Relaxed structures: In0.25Ga0.75As/In0.375Ga0.625As on InP(001)

Each layer is strained to the substrate's lattice, and an alloy is one quasirandom cell.

A superlattice of the two layers (As48Ga32In16), relaxed in r2SCAN:
96
Lattice="8.3226 0 0 0 8.3226 0 0 0 34.1672" pbc="T T T"
In 8.281 8.276 0.646
Ga 4.199 4.192 0.7
Ga 8.28 4.203 0.651
Ga 4.21 8.278 0.677
As 2.067 4.191 1.95
As 2.174 8.295 2.016
As 6.249 4.18 2.124
As 6.159 8.307 2.191
In 2.091 2.099 3.508
Ga 6.229 2.095 3.537
Ga 6.229 6.229 3.537
In 2.092 6.224 3.565
As 4.248 2.091 5.007
As 8.234 2.079 4.988
As 4.274 6.231 5.004
As 8.21 6.244 4.984
Ga 4.211 4.172 6.347
Ga 8.267 4.173 6.344
Ga 8.269 8.31 6.347
Ga 4.214 8.31 6.352
As 2.089 4.248 7.623
As 2.078 8.234 7.643
As 6.244 0.003 7.777
As 6.227 4.159 7.758
In 2.097 2.091 9.11
Ga 6.229 2.094 9.119
Ga 2.095 6.229 9.091
Ga 6.232 6.23 9.115
As 8.314 6.157 10.444
As 8.216 2.168 10.52
As 4.177 6.25 10.508
As 4.271 2.069 10.583
Ga 4.207 4.172 11.886
Ga 8.263 4.176 11.912
Ga 4.22 8.311 11.936
In 8.267 8.307 11.944
As 2.089 4.146 13.152
As 2.183 0.018 13.279
As 6.213 4.174 13.359
As 6.144 8.318 13.487
In 2.114 6.202 14.741
In 2.115 2.125 14.802
Ga 6.196 2.122 14.813
Ga 6.198 6.208 14.787
As 8.231 6.163 16.147
As 8.223 2.175 16.223
As 4.251 2.095 16.339
As 4.243 6.22 16.261
Ga 8.279 4.209 17.614
Ga 4.203 8.276 17.646
Ga 4.197 4.198 17.663
In 8.289 8.294 17.665
As 2.07 4.252 18.952
As 6.247 4.254 19.036
As 2.195 8.225 19.064
As 6.13 8.224 19.146
In 2.12 2.114 20.48
In 6.204 2.114 20.539
Ga 2.114 6.199 20.474
Ga 6.208 6.201 20.529
As 0.012 6.237 21.819
As 4.148 6.131 21.936
As 0.017 2.072 21.995
As 4.144 2.187 22.113
In 0.008 4.2 23.474
Ga 4.155 4.2 23.484
In 0.007 8.272 23.478
In 4.154 8.281 23.48
As 6.139 4.18 24.94
As 2.185 4.18 24.95
As 6.243 8.317 25.049
As 2.079 8.318 25.06
Ga 2.114 6.217 26.343
Ga 6.209 6.217 26.341
Ga 2.115 2.119 26.354
Ga 6.209 2.119 26.352
As 0.004 6.14 27.622
As 0.003 2.194 27.675
As 4.159 6.249 27.726
As 4.159 2.075 27.779
Ga 0.007 4.202 29.106
Ga 4.157 4.196 29.091
In 0.01 8.298 29.101
Ga 4.156 8.285 29.138
As 6.226 4.251 30.436
As 2.101 4.246 30.47
As 2.172 8.229 30.589
As 6.155 8.226 30.555
In 6.204 2.117 31.947
Ga 6.208 6.196 31.941
In 2.127 2.115 32.005
Ga 2.122 6.196 31.983
As 8.302 6.141 33.281
As 4.193 6.214 33.408
As 8.301 2.18 33.462
As 4.195 2.087 33.589
